Relaxed point defects in RhTe2 (Pa-3)

Each is one defect in a periodic cell, named by the atoms that it adds and removes. Nearby atoms may have rearranged, and its site needn't be the most stable one. Unless it was free, the lattice is the bulk crystal's, which may come from another functional.

One interstitial H atom (HRh16Te32), relaxed in r2SCAN with the lattice free:
49
Lattice="-6.5125 -6.5087 -6.5087 -6.5087 -6.5125 6.5087 -6.5049 6.5049 6.5049" pbc="T T T"
Rh -9.764 -6.504 -3.245
Rh -6.514 -3.275 -3.236
Te -8.909 -8.902 -2.389
Te -7.354 -5.674 -2.405
Te -5.661 -2.4 -0.856
Te -10.609 -5.666 -0.842
Te -12.168 -2.398 -0.849
Rh -13.019 -13.008 0.004
Rh -9.783 -9.741 0.022
Rh -9.765 -3.259 0.001
Rh -3.252 -3.246 -0.004
Rh -6.502 0.002 0.013
Te -13.857 -10.605 0.849
Te -7.351 -4.098 0.831
Te -8.908 -0.855 0.846
Te -8.84 -7.324 0.857
Te -13.866 -4.106 0.86
Te -2.403 -0.843 0.856
H -11.056 -8.467 1.296
Te -12.09 -7.433 2.33
Te -10.611 -4.11 2.41
Te -12.16 -0.854 2.392
Te -5.644 -0.851 2.4
Te -10.614 2.334 2.435
Rh -6.511 -3.257 3.233
Rh -9.736 -6.49 3.262
Rh -13.012 -3.241 3.25
Rh -9.754 -0.021 3.26
Te -15.417 -8.903 4.106
Te -8.918 -8.914 4.097
Te -7.337 -5.66 4.103
Te -8.912 -2.424 4.1
Te -7.351 0.848 4.085
Te -13.915 -5.608 4.155
Te -5.686 -2.397 5.589
Te -10.621 -5.657 5.657
Te -17.126 -5.647 5.654
Te -12.156 -2.408 5.656
Te -10.587 0.846 5.661
Rh -9.752 -3.254 6.513
Rh -12.989 0.006 6.502
Rh -6.52 0.008 6.484
Te -13.876 -4.109 7.365
Te -8.901 -0.844 7.359
Te -10.612 -4.103 8.916
Te -12.157 -0.862 8.908
Te -10.602 2.402 8.905
Rh -13.02 -3.255 9.764
Rh -9.77 -0.004 9.761
